Relaxed structures from a DFT study of N on O's site in a stack of amorphous HfO2 between TiN(001) electrodes with 5.2 more O per nm²

They can include metastable forms and reference structures, such as a clean host or a free molecule. Learned potentials proposed many of the starting structures, and made any amorphous part.

A periodic cell (Hf53N66O117Ti65), relaxed in r2SCAN:
301
Lattice="10.79 0 0 0 10.79 0 0.7237 -0.3621 28.615" pbc="T T T"
N 2.105 10.202 0.026
Ti 4.348 10.659 0.029
N 3.902 1.901 0.127
Ti 10.093 3.121 0.053
N 9.688 5.201 0.092
N 3.011 6.059 0.111
N 7.216 6.869 0.127
Ti 2.501 8.15 0.062
N 8.865 9.361 0.123
N 6.355 0.246 0.205
N 10.472 1.077 0.234
N 7.996 2.712 0.231
N 1.369 3.533 0.199
N 5.552 4.391 0.182
N 0.526 7.698 0.171
N 4.769 8.562 0.162
Ti 6.401 0.258 2.236
N 8.432 0.64 2.238
Ti 10.463 1.022 2.247
N 1.789 1.472 2.188
Ti 3.915 1.898 2.227
N 5.951 2.302 2.221
Ti 7.987 2.703 2.241
N 10.088 3.133 2.208
N 3.461 3.967 2.176
Ti 5.547 4.363 2.227
N 7.617 4.795 2.201
N 0.96 5.625 2.198
Ti 3.028 6.04 2.224
N 5.124 6.463 2.186
Ti 7.225 6.873 2.237
N 9.262 7.287 2.202
Ti 0.5 7.73 2.222
N 2.612 8.131 2.164
Ti 4.73 8.547 2.204
N 6.796 8.953 2.192
Ti 8.878 9.368 2.226
Ti 2.138 10.204 2.211
N 4.277 10.612 2.171
Ti 1.392 3.529 2.256
Ti 9.679 5.225 2.256
N 0.119 9.781 2.255
Ti 1.793 1.469 4.319
N 3.873 1.886 4.338
Ti 10.092 3.126 4.332
Ti 3.464 3.952 4.311
N 5.536 4.369 4.333
Ti 7.615 4.781 4.346
N 9.684 5.208 4.341
Ti 0.964 5.62 4.33
N 3.044 6.035 4.311
Ti 5.121 6.452 4.335
N 7.198 6.87 4.317
N 0.55 7.702 4.339
Ti 2.636 8.125 4.316
N 4.704 8.535 4.309
Ti 6.774 8.954 4.341
N 2.209 10.195 4.318
Ti 4.28 10.613 4.291
N 6.362 0.23 4.355
Ti 8.436 0.643 4.399
N 10.507 1.058 4.363
Ti 5.951 2.294 4.364
N 8.021 2.713 4.361
N 1.383 3.546 4.353
Ti 9.27 7.291 4.374
N 8.851 9.363 4.351
Ti 0.127 9.786 4.398
Ti 1.392 3.529 6.445
Ti 5.541 4.319 6.428
Ti 9.701 5.182 6.441
Ti 3.033 5.994 6.401
N 5.123 6.438 6.438
Ti 7.213 6.863 6.407
Ti 4.709 8.568 6.403
Ti 2.247 10.228 6.434
N 4.288 10.608 6.434
Ti 6.328 0.24 6.479
N 8.436 0.638 6.548
Ti 10.525 1.084 6.468
N 1.798 1.478 6.484
Ti 3.862 1.875 6.469
N 5.948 2.287 6.502
Ti 8.038 2.691 6.471
N 10.104 3.13 6.487
N 3.464 3.944 6.471
N 7.617 4.78 6.485
N 0.972 5.617 6.48
N 9.277 7.293 6.507
Ti 0.565 7.702 6.451
N 2.637 8.115 6.456
N 6.769 8.947 6.482
Ti 8.816 9.381 6.467
N 10.933 9.782 6.515
N 3.841 1.882 8.518
N 5.574 4.333 8.519
N 9.675 5.225 8.517
N 3.044 5.993 8.45
Ti 5.145 6.392 8.517
N 7.206 6.857 8.456
N 4.69 8.526 8.493
N 2.247 10.212 8.505
N 6.337 0.229 8.569
N 10.532 1.072 8.559
N 8.023 2.693 8.556
N 1.406 3.544 8.562
Ti 9.226 7.307 8.632
N 0.606 7.718 8.551
Ti 2.713 8.103 8.586
N 8.806 9.353 8.649
Ti 11.004 9.806 8.626
Ti 7.646 4.803 8.687
Ti 1.007 5.603 8.709
Ti 6.666 8.916 8.73
Ti 8.457 0.637 8.791
Ti 5.971 2.277 8.81
Ti 3.446 3.944 8.838
Ti 1.768 1.494 8.885
Ti 10.09 3.13 8.89
Ti 4.238 -0.098 9.05
O 5.16 6.151 10.365
O 0.765 5.756 10.515
O 2.827 7.958 10.466
O 6.527 8.718 10.547
O 0.319 9.717 10.502
O 5.743 2.395 10.592
O 9.96 3.379 10.608
O 3.699 3.821 10.631
O 7.669 4.9 10.575
O 9.419 7.404 10.579
O 8.629 0.504 10.688
O 1.77 1.421 10.747
O 4.139 0.217 10.755
Hf 0.873 7.798 11.246
Hf 5.798 4.355 11.322
Hf 8.424 9.168 11.325
Hf 9.662 5.279 11.487
Hf 4.533 7.581 11.622
Hf 3.612 2.033 11.943
Hf 0.839 0.108 12.183
Hf 8.398 1.462 12.543
O 7.223 3.034 12.557
O 1.8 9.136 12.586
O 7.393 10.402 12.611
O 5.436 6.024 12.75
O 10.824 6.703 12.664
O 10 9.363 12.689
O 2.984 6.832 12.785
O 8.236 6.37 12.899
O 10.378 1.504 13.018
O 2.313 3.5 12.994
O 4.763 3.613 13.009
N 7.728 7.805 12.99
O 9.961 4.265 13.119
O 4.806 8.845 13.137
O 2.441 0.89 13.188
O 4.912 1.161 13.594
Hf 3.336 5.169 13.881
Hf 9.626 7.67 13.993
Hf 5.976 10.294 14.022
Hf 0.595 3.337 14.088
Hf 2.797 8.629 14.284
Hf 6.656 6.348 14.364
O 7.49 1.267 14.468
Hf 6.193 2.925 14.456
O 7.377 4.535 14.743
O 1.548 4.992 14.933
O 0.775 7.903 14.945
Hf 3.218 0.995 15.212
O 4.893 5.175 15.22
O 4.28 9.918 15.238
O 1.805 10.175 15.231
O 3.18 6.974 15.418
O 8.573 6.58 15.53
O 9.17 9.015 15.465
O 1.649 2.188 15.591
O 10.091 3.37 15.794
O 10.053 0.727 15.865
O 4.725 2.402 15.881
O 6.765 10.015 15.928
O 6.146 7.411 16.052
Hf 10.936 9.605 16.276
Hf 8.688 4.62 16.384
Hf 8.159 0.799 16.52
O 7.332 2.786 16.477
Hf 1.305 6.519 16.474
Hf 4.532 6.417 17.027
Hf 7.858 8.253 17.005
Hf 11.1 2.065 17.147
O 3.476 0.461 17.204
O 10.479 5.522 17.188
Hf 5.027 9.855 17.283
O 0.51 8.052 17.501
O 3.953 8.271 17.581
Hf 5.642 2.789 17.696
O 8.923 9.933 17.747
O 0.724 0.111 17.845
O 5.739 4.803 17.839
O 2.697 5.863 17.829
O 6.417 0.812 17.899
O 9.301 1.723 18.131
O 8.157 6.718 18.249
O 8.392 4.368 18.353
O 6.443 8.854 18.43
O 1.703 2.258 18.616
Hf 2.587 0.44 19.035
Hf 9.932 5.948 19.095
O 4.495 2.056 19.234
O 4.889 6.528 19.341
O 10.656 3.969 19.438
O 4.516 10.248 19.419
Hf 10.035 10.51 19.409
O 6.78 2.883 19.636
Hf 6.845 5.512 19.578
Hf 8.856 2.894 19.857
O 9.643 8.382 19.869
Hf 6.248 0.694 19.975
Hf 2.898 6.136 19.975
O 0.906 6.575 19.984
O 1.269 9.911 19.959
O 2.93 4.138 20.117
O 8.279 0.705 20.329
Hf 5.226 8.387 20.259
O 10.563 1.535 20.472
Hf 1.255 2.989 20.6
O 8.65 5.114 20.628
O 7.118 7.323 20.566
O 3.048 8.039 20.77
O 2.623 1.353 20.856
Hf 4.443 3.072 21.009
Hf 0.756 8.337 21.079
O 6.412 9.79 21.246
O 5.644 4.692 21.312
Hf 8.469 8.477 21.615
O 10.118 9.918 21.563
O 5.502 1.466 21.74
O 8.892 2.914 21.967
O 0.573 4.33 22.032
O 2.967 5.931 22.12
O 9.879 7.161 22.125
O 5.21 7.442 22.153
Hf 9.559 0.989 22.353
O 3.871 10.008 22.407
O 3.006 3.018 22.532
Hf 9.431 5.012 22.652
Hf 2.715 0.831 22.859
O 0.686 1.401 22.994
O 1.394 8.384 23.021
O 8.122 10.332 22.96
Hf 3.461 7.87 23.064
Hf 5.804 -0.13 23.15
Hf 5.869 5.63 23.157
O 7.727 6.033 23.177
Hf 2.007 4.746 23.453
O 4.226 1.178 24.196
O 6.425 3.806 24.249
O 10.89 5.753 24.183
O 6.806 1.167 24.396
O 9.29 3.907 24.411
O 3.936 4.511 24.394
O 9.434 1.195 24.529
O 6.554 9.227 24.454
O 1.868 -0.03 24.57
O 2.412 6.619 24.609
O 4.965 6.806 24.569
O 9.643 8.841 24.598
O 4.014 9.082 24.683
O 1.209 3.356 24.834
Hf 11.218 7.724 24.76
Hf 4.89 2.835 25.1
Hf 8.297 10.177 25.119
Hf 11.398 1.46 25.215
Hf 7.93 2.641 25.246
Hf 10.508 4.613 25.949
Hf 5.58 8.272 25.951
Hf 3.675 5.776 26.064
Hf 2.952 9.932 26.108
O 1.228 8.832 26.362
O 6.247 2.538 26.57
O 10.184 6.665 26.569
O 10.243 -0.194 26.737
O 2.265 1.047 26.75
O 8.078 0.984 26.739
O 8.501 4.205 26.738
O 7.51 8.805 26.72
O 10.65 2.672 26.803
O 4.04 3.778 26.758
O 1.701 5.24 26.755
O 5.692 6.245 26.792
O 3.594 7.796 26.815
O 4.946 10.143 26.789
Ti 11.358 9.556 28.049
Ti 9.136 0.387 28.221
Ti 6.736 1.898 28.234
Ti 10.02 6.868 28.375
Ti 8.304 4.421 28.529
Ti 7.544 8.604 28.548
Ti 2.467 1.141 28.588
Ti 4.195 3.569 28.602
Ti 1.691 5.227 28.595
Ti 5.896 6.107 28.586

A periodic cell (Hf53N66O117Ti65), relaxed in r2SCAN:
301
Lattice="10.79 0 0 0 10.79 0 0.7237 -0.3621 28.615" pbc="T T T"
Ti 10.079 3.132 0.039
N 2.097 10.213 0.021
Ti 4.334 10.669 0.018
N 3.889 1.911 0.122
N 9.674 5.209 0.082
N 2.998 6.07 0.107
N 7.2 6.88 0.119
Ti 2.483 8.164 0.051
N 8.852 9.37 0.11
N 6.339 0.256 0.198
N 10.462 1.09 0.221
N 7.982 2.725 0.221
N 1.356 3.541 0.191
N 5.537 4.401 0.172
N 0.513 7.711 0.155
N 4.756 8.575 0.162
Ti 6.383 0.271 2.227
N 8.416 0.655 2.212
Ti 10.451 1.035 2.233
N 1.775 1.486 2.18
Ti 3.896 1.912 2.221
N 5.934 2.317 2.213
Ti 7.971 2.718 2.228
N 10.072 3.148 2.196
Ti 1.374 3.544 2.246
N 3.445 3.981 2.17
Ti 5.531 4.377 2.221
N 7.599 4.81 2.19
Ti 9.661 5.24 2.241
N 0.944 5.638 2.187
Ti 3.011 6.054 2.217
N 5.106 6.478 2.182
Ti 7.21 6.888 2.229
N 9.246 7.3 2.183
Ti 0.483 7.744 2.214
N 2.597 8.145 2.158
Ti 4.714 8.561 2.199
N 6.778 8.967 2.185
Ti 8.862 9.382 2.212
N 0.105 9.794 2.238
Ti 2.125 10.217 2.204
N 4.261 10.625 2.169
N 6.344 0.247 4.35
N 10.489 1.075 4.35
Ti 1.776 1.485 4.311
N 3.855 1.904 4.331
N 8.002 2.73 4.347
Ti 10.074 3.142 4.315
N 1.365 3.565 4.345
Ti 3.445 3.972 4.304
N 5.516 4.388 4.326
Ti 7.594 4.802 4.331
N 9.665 5.227 4.327
Ti 0.945 5.639 4.313
N 3.024 6.053 4.31
Ti 5.099 6.471 4.327
N 7.178 6.888 4.313
Ti 9.251 7.309 4.345
N 0.53 7.72 4.33
Ti 2.612 8.142 4.307
N 4.683 8.552 4.313
Ti 6.755 8.97 4.328
N 8.832 9.381 4.336
N 2.19 10.211 4.314
Ti 4.263 10.627 4.29
Ti 8.418 0.662 4.363
Ti 5.934 2.311 4.352
Ti 10.899 9.803 4.37
Ti 1.375 3.554 6.441
Ti 5.516 4.346 6.424
Ti 9.683 5.206 6.433
Ti 3.003 6.023 6.407
N 5.099 6.462 6.44
Ti 7.192 6.894 6.405
Ti 0.53 7.724 6.439
Ti 4.684 8.584 6.414
Ti 2.224 10.24 6.439
N 4.268 10.626 6.435
Ti 6.314 0.249 6.477
N 8.415 0.662 6.495
Ti 10.505 1.102 6.458
N 1.781 1.499 6.472
Ti 3.845 1.9 6.464
N 5.929 2.307 6.487
Ti 8.015 2.715 6.46
N 10.085 3.15 6.46
N 3.443 3.969 6.457
N 7.594 4.805 6.464
N 0.948 5.638 6.464
N 9.252 7.313 6.481
N 2.608 8.135 6.457
N 6.746 8.966 6.483
Ti 8.798 9.402 6.454
N 10.911 9.802 6.495
N 10.533 1.093 8.517
N 3.83 1.914 8.504
N 7.995 2.739 8.504
N 5.552 4.356 8.497
N 9.65 5.237 8.473
N 3.012 6.021 8.452
Ti 5.112 6.419 8.542
N 7.184 6.884 8.452
N 0.549 7.746 8.525
N 4.652 8.54 8.499
N 8.797 9.383 8.55
N 2.218 10.231 8.494
N 6.326 0.237 8.577
N 1.387 3.569 8.555
Ti 2.658 8.131 8.643
Ti 7.632 4.821 8.695
Ti 9.209 7.347 8.691
Ti 10.948 9.832 8.67
Ti 8.429 0.656 8.837
Ti 5.947 2.307 8.818
Ti 0.962 5.627 8.752
Ti 6.665 8.923 8.802
Ti 1.765 1.519 8.867
Ti 10.071 3.156 8.889
Ti 3.432 3.968 8.877
Ti 4.232 -0.087 9.028
O 5.093 6.145 10.362
O 0.7 5.797 10.513
O 2.673 7.978 10.496
O 0.301 9.788 10.507
O 8.654 0.84 10.555
O 5.726 2.431 10.591
O 9.961 3.406 10.584
O 3.712 3.846 10.649
O 7.642 4.894 10.559
O 9.352 7.361 10.551
O 6.37 8.556 10.582
O 4.143 0.229 10.718
O 1.821 1.471 10.715
Hf 0.651 7.839 11.341
Hf 5.795 4.399 11.358
Hf 9.623 5.235 11.645
Hf 4.385 7.58 11.64
Hf 7.932 8.529 11.939
Hf 3.735 2.016 12.015
Hf 0.95 0.186 12.106
O 7.318 10.467 12.351
Hf 8.414 1.387 12.489
O 7.262 2.972 12.556
O 9.794 8.949 12.628
O 10.861 6.565 12.749
O 1.616 9.128 12.656
O 5.425 6.069 12.757
O 8.312 6.407 12.791
O 2.946 6.809 12.853
O 10.409 1.359 12.996
O 2.398 3.446 13.03
O 4.834 3.642 13.038
O 4.526 8.997 12.998
O 2.509 0.842 13.179
O 9.998 4.102 13.171
O 4.936 1.178 13.589
N 7.135 8.301 13.768
Hf 3.386 5.144 13.911
Hf 6.145 10.07 14.045
Hf 0.693 3.284 14.143
Hf 9.642 7.521 14.13
Hf 2.817 8.62 14.267
Hf 6.27 2.793 14.441
Hf 6.65 6.355 14.422
O 7.524 1.097 14.462
O 7.374 4.478 14.727
O 1.612 4.939 14.97
O 0.752 7.824 14.977
Hf 3.335 0.936 15.202
O 4.877 5.229 15.265
O 4.395 9.858 15.261
O 1.886 10.121 15.28
O 3.185 7.034 15.5
O 1.717 2.103 15.592
O 8.552 6.475 15.579
O 9.252 8.92 15.561
O 10.162 3.311 15.82
O 10.103 0.658 15.882
O 4.766 2.398 15.887
O 6.835 9.956 16.05
O 6.176 7.321 16.23
Hf 11.009 9.557 16.316
O 7.376 2.707 16.45
Hf 8.697 4.518 16.363
Hf 8.207 0.726 16.546
Hf 1.347 6.487 16.512
Hf 11.158 2.006 17.146
Hf 4.55 6.387 17.085
Hf 7.881 8.226 17.055
O 3.55 0.439 17.216
O 10.484 5.505 17.171
Hf 5.078 9.822 17.32
O 0.604 8.02 17.559
Hf 5.672 2.751 17.699
O 4.016 8.246 17.73
O 8.976 9.908 17.794
O 0.789 0.075 17.87
O 6.455 0.796 17.933
O 5.758 4.755 17.867
O 2.706 5.819 17.884
O 9.356 1.688 18.149
O 8.401 4.332 18.34
O 8.187 6.708 18.323
O 6.504 8.875 18.522
O 1.746 2.246 18.617
Hf 2.645 0.431 19.049
Hf 9.966 5.918 19.082
O 4.519 2.043 19.242
O 10.68 3.951 19.427
O 4.924 6.474 19.387
Hf 10.082 10.505 19.431
O 4.547 10.25 19.461
Hf 6.879 5.49 19.589
O 6.809 2.851 19.664
Hf 8.879 2.871 19.858
O 9.686 8.382 19.89
Hf 6.284 0.667 19.995
Hf 2.916 6.121 19.997
O 0.916 6.545 20.022
O 1.319 9.915 19.996
O 2.958 4.123 20.16
Hf 5.253 8.364 20.244
O 8.315 0.68 20.355
O 10.591 1.53 20.489
Hf 1.272 2.985 20.582
O 8.686 5.087 20.628
O 7.142 7.297 20.607
O 3.061 8.021 20.79
O 2.651 1.367 20.869
Hf 4.476 3.048 21.023
Hf 0.779 8.329 21.08
O 5.673 4.663 21.335
O 6.425 9.763 21.279
Hf 8.49 8.48 21.613
O 10.159 9.916 21.585
O 5.521 1.438 21.763
O 8.907 2.9 21.972
O 0.599 4.307 22.038
O 2.991 5.918 22.144
O 9.88 7.158 22.162
O 5.224 7.428 22.164
Hf 9.574 0.979 22.357
O 3.868 10 22.415
O 3.071 2.995 22.592
Hf 9.441 5 22.647
Hf 2.725 0.829 22.864
O 0.7 1.413 23.011
O 1.406 8.378 23.027
O 8.148 10.318 22.966
Hf 3.473 7.861 23.059
Hf 5.8 -0.161 23.154
Hf 5.874 5.626 23.153
O 7.737 5.984 23.204
Hf 2.021 4.731 23.456
O 4.226 1.136 24.236
O 6.413 3.77 24.238
O 10.899 5.739 24.185
O 6.822 1.127 24.404
O 9.297 3.891 24.412
O 3.946 4.526 24.411
O 6.572 9.198 24.449
O 9.437 1.191 24.534
O 1.858 -0.041 24.568
O 2.413 6.619 24.616
O 4.967 6.807 24.577
O 9.649 8.84 24.614
Hf 11.22 7.718 24.735
O 4.03 9.084 24.682
O 1.222 3.358 24.853
Hf 4.865 2.829 25.088
Hf 8.3 10.177 25.11
Hf 11.399 1.463 25.203
Hf 7.916 2.634 25.226
Hf 10.501 4.612 25.939
Hf 5.583 8.272 25.942
Hf 3.672 5.784 26.061
Hf 2.954 9.938 26.09
O 1.226 8.837 26.355
O 6.227 2.529 26.558
O 10.171 6.664 26.566
O 10.232 -0.194 26.736
O 8.072 0.996 26.746
O 2.264 1.054 26.743
O 8.482 4.21 26.728
O 7.507 8.811 26.725
O 10.637 2.673 26.8
O 4.028 3.779 26.759
O 1.693 5.247 26.755
O 5.688 6.251 26.796
O 3.59 7.807 26.815
O 4.947 10.151 26.787
Ti 11.35 9.556 28.026
Ti 9.128 0.394 28.215
Ti 6.727 1.907 28.216
Ti 10.007 6.877 28.362
Ti 8.287 4.431 28.511
Ti 7.534 8.613 28.543
Ti 2.451 1.149 28.574
Ti 4.184 3.577 28.591
Ti 1.678 5.239 28.585
Ti 5.881 6.117 28.586

A periodic cell (Hf53N66O117Ti65), relaxed in r2SCAN:
301
Lattice="10.79 0 0 0 10.79 0 0.7237 -0.3621 28.615" pbc="T T T"
Ti 10.082 3.139 0.044
N 2.099 10.22 0.025
Ti 4.337 10.674 0.019
N 3.892 1.918 0.128
N 9.673 5.216 0.088
N 2.999 6.076 0.111
N 7.203 6.887 0.122
Ti 2.49 8.167 0.06
N 8.855 9.38 0.11
N 6.342 0.264 0.199
N 10.468 1.1 0.228
N 7.983 2.731 0.225
N 1.358 3.549 0.198
N 5.54 4.404 0.175
N 0.514 7.715 0.161
N 4.759 8.581 0.164
Ti 6.386 0.281 2.231
N 8.42 0.663 2.218
Ti 10.454 1.044 2.239
N 1.778 1.494 2.187
Ti 3.9 1.919 2.226
N 5.936 2.326 2.221
Ti 7.974 2.727 2.233
N 10.074 3.158 2.202
N 3.448 3.989 2.179
Ti 5.536 4.386 2.228
N 7.601 4.818 2.197
Ti 9.661 5.249 2.248
N 0.946 5.646 2.194
Ti 3.014 6.064 2.223
N 5.11 6.486 2.186
Ti 7.211 6.896 2.234
N 9.248 7.309 2.193
Ti 0.487 7.752 2.218
N 2.599 8.153 2.16
Ti 4.717 8.569 2.202
N 6.781 8.975 2.189
Ti 8.865 9.39 2.215
N 0.108 9.803 2.243
Ti 2.128 10.225 2.207
N 4.264 10.633 2.172
Ti 1.376 3.552 2.254
Ti 1.783 1.495 4.319
N 3.858 1.914 4.336
Ti 10.08 3.153 4.322
Ti 3.447 3.984 4.314
N 5.518 4.4 4.339
Ti 7.596 4.814 4.341
N 9.668 5.237 4.333
Ti 0.949 5.651 4.324
N 3.028 6.065 4.321
Ti 5.101 6.482 4.328
N 7.18 6.897 4.321
N 0.534 7.73 4.34
Ti 2.615 8.151 4.298
N 4.685 8.56 4.32
Ti 6.759 8.978 4.335
N 8.835 9.39 4.338
N 2.192 10.219 4.321
Ti 4.265 10.635 4.294
N 6.347 0.257 4.35
Ti 8.419 0.67 4.368
N 10.492 1.085 4.355
Ti 5.933 2.321 4.36
N 8.004 2.74 4.353
N 1.368 3.575 4.351
Ti 9.254 7.319 4.357
Ti 0.112 9.81 4.378
Ti 1.377 3.569 6.444
Ti 5.518 4.368 6.439
Ti 9.679 5.216 6.438
Ti 3.022 6.049 6.422
Ti 7.178 6.9 6.415
Ti 4.671 8.586 6.43
N 4.269 10.635 6.44
Ti 6.318 0.26 6.468
N 8.419 0.673 6.497
Ti 10.507 1.114 6.46
N 1.783 1.508 6.48
Ti 3.845 1.909 6.468
N 5.93 2.321 6.495
Ti 8.019 2.727 6.465
N 10.088 3.162 6.469
N 3.447 3.983 6.469
N 7.594 4.817 6.476
N 0.954 5.652 6.473
N 5.102 6.474 6.459
N 9.257 7.324 6.492
Ti 0.557 7.737 6.452
N 2.612 8.146 6.453
N 6.749 8.976 6.488
Ti 8.812 9.413 6.453
N 10.916 9.812 6.505
Ti 2.224 10.237 6.453
N 10.528 1.107 8.53
N 3.83 1.922 8.498
N 8.001 2.749 8.511
N 5.557 4.376 8.543
N 9.649 5.246 8.479
N 3.022 6.033 8.472
N 7.189 6.894 8.461
N 4.659 8.556 8.495
N 8.804 9.394 8.546
N 2.214 10.242 8.509
N 6.331 0.246 8.564
N 1.388 3.577 8.556
Ti 5.108 6.448 8.629
N 0.559 7.763 8.554
Ti 7.636 4.836 8.698
Ti 0.97 5.63 8.734
Ti 9.208 7.355 8.67
Ti 10.944 9.847 8.671
Ti 8.43 0.668 8.839
Ti 5.949 2.302 8.8
Ti 2.672 8.131 8.762
Ti 6.688 8.955 8.754
Ti 1.768 1.527 8.856
Ti 10.073 3.165 8.895
Ti 3.434 3.978 8.872
Ti 4.236 -0.088 9.012
O 5.089 6.221 10.43
O 0.687 5.777 10.49
O 2.666 7.99 10.537
O 11.026 9.809 10.532
O 8.603 0.829 10.567
O 5.726 2.38 10.573
O 9.967 3.418 10.601
O 3.717 3.84 10.643
O 7.653 4.919 10.576
O 9.344 7.364 10.563
O 6.431 8.607 10.555
O 4.152 0.25 10.696
O 1.829 1.466 10.711
Hf 5.804 4.344 11.317
Hf 0.677 7.862 11.277
Hf 9.644 5.248 11.613
Hf 7.948 8.455 11.935
Hf 3.707 1.985 11.965
Hf 4.822 7.631 11.962
Hf 0.948 0.196 12.116
Hf 8.422 1.381 12.501
O 7.247 2.964 12.531
O 7.423 10.391 12.471
O 10.962 6.55 12.695
O 1.512 9.123 12.677
O 5.5 5.794 12.781
O 9.72 8.887 12.761
O 8.343 6.496 12.858
O 4.228 9.298 12.902
O 10.407 1.393 12.984
O 2.335 3.47 12.956
O 4.789 3.511 13.023
O 3.192 6.869 13.01
O 2.49 0.884 13.186
O 9.985 4.181 13.203
N 6.444 8.13 13.338
O 4.94 1.103 13.597
Hf 3.438 5.065 13.842
Hf 5.989 10.072 13.958
Hf 0.698 3.329 14.136
Hf 9.798 7.407 14.144
Hf 2.788 8.629 14.274
Hf 6.267 2.764 14.422
O 7.542 1.147 14.455
Hf 6.629 6.317 14.467
O 7.349 4.44 14.74
O 1.678 4.972 14.957
O 0.817 7.803 14.986
Hf 3.308 0.927 15.208
O 4.845 5.293 15.266
O 4.363 9.811 15.306
O 1.841 10.161 15.268
O 8.512 6.467 15.549
O 9.238 8.85 15.485
O 1.724 2.138 15.582
O 3.197 7.208 15.709
O 10.091 0.664 15.845
O 10.164 3.323 15.823
O 4.756 2.404 15.868
O 6.839 9.93 15.946
O 6.175 7.359 16.225
Hf 10.972 9.56 16.291
Hf 8.689 4.509 16.367
Hf 8.193 0.724 16.498
O 7.38 2.696 16.469
Hf 1.399 6.497 16.552
Hf 11.156 1.998 17.134
Hf 4.556 6.418 17.138
Hf 7.904 8.217 17.057
O 3.557 0.427 17.212
O 10.477 5.53 17.151
Hf 5.115 9.835 17.306
O 0.616 8.04 17.545
Hf 5.667 2.75 17.686
O 9.021 9.893 17.716
O 0.789 0.069 17.841
O 5.786 4.754 17.835
O 6.434 0.767 17.889
O 2.729 5.799 17.922
O 4.14 8.251 17.963
O 9.359 1.663 18.134
O 8.423 4.312 18.341
O 8.18 6.677 18.298
O 6.579 8.923 18.514
O 1.742 2.23 18.613
Hf 2.649 0.422 19.045
Hf 9.961 5.891 19.072
O 4.519 2.052 19.232
O 10.687 3.934 19.415
O 4.928 6.398 19.425
Hf 10.089 10.493 19.403
O 4.563 10.276 19.465
O 6.826 2.819 19.629
Hf 6.878 5.457 19.596
Hf 8.887 2.844 19.847
O 9.671 8.392 19.854
Hf 6.29 0.649 19.978
Hf 2.909 6.099 20.031
O 0.906 6.533 20.014
O 1.318 9.905 19.974
O 2.946 4.101 20.178
Hf 5.239 8.346 20.169
O 8.321 0.639 20.327
O 10.592 1.51 20.478
Hf 1.266 2.967 20.587
O 8.685 5.062 20.625
O 7.134 7.276 20.573
O 3.043 8.01 20.794
O 2.657 1.357 20.87
Hf 4.465 3.021 21.032
Hf 0.771 8.323 21.072
O 5.681 4.62 21.338
O 6.412 9.733 21.26
Hf 8.471 8.487 21.57
O 10.167 9.902 21.57
O 5.537 1.418 21.749
O 8.906 2.873 21.96
O 0.597 4.296 22.038
O 9.85 7.151 22.127
O 5.213 7.41 22.138
O 2.995 5.902 22.157
Hf 9.579 0.957 22.35
O 3.86 9.993 22.415
O 3.078 2.977 22.612
Hf 9.433 4.997 22.641
Hf 2.723 0.82 22.872
O 8.148 10.297 22.944
O 0.7 1.402 23.006
Hf 3.475 7.861 23.049
O 1.396 8.359 23.019
Hf 5.8 -0.182 23.137
Hf 5.858 5.623 23.139
O 7.723 5.96 23.196
Hf 2.009 4.726 23.468
O 4.234 1.122 24.237
O 6.393 3.748 24.234
O 10.889 5.741 24.18
O 6.837 1.095 24.395
O 9.287 3.885 24.408
O 3.929 4.526 24.421
O 6.574 9.181 24.438
O 9.437 1.181 24.525
O 1.854 -0.047 24.575
O 2.408 6.619 24.62
O 4.964 6.802 24.573
O 9.661 8.846 24.62
Hf 11.224 7.719 24.746
O 4.029 9.079 24.68
O 1.208 3.352 24.853
Hf 4.843 2.826 25.091
Hf 8.292 10.172 25.1
Hf 11.389 1.451 25.21
Hf 7.902 2.622 25.214
Hf 10.49 4.607 25.936
Hf 5.583 8.269 25.938
Hf 3.669 5.79 26.066
Hf 2.96 9.937 26.094
O 1.229 8.839 26.365
O 6.218 2.514 26.55
O 10.17 6.663 26.566
O 10.254 -0.176 26.738
O 8.08 0.998 26.741
O 2.274 1.059 26.744
O 8.478 4.206 26.729
O 7.506 8.818 26.723
O 10.64 2.675 26.806
O 4.028 3.784 26.768
O 1.689 5.247 26.757
O 5.689 6.255 26.798
O 3.591 7.812 26.817
O 4.951 10.15 26.788
Ti 11.36 9.562 28.035
Ti 9.136 0.403 28.211
Ti 6.726 1.91 28.214
Ti 10.008 6.882 28.362
Ti 8.288 4.434 28.51
Ti 7.536 8.623 28.542
Ti 2.456 1.157 28.576
Ti 4.187 3.586 28.598
Ti 1.678 5.247 28.586
Ti 5.884 6.125 28.59
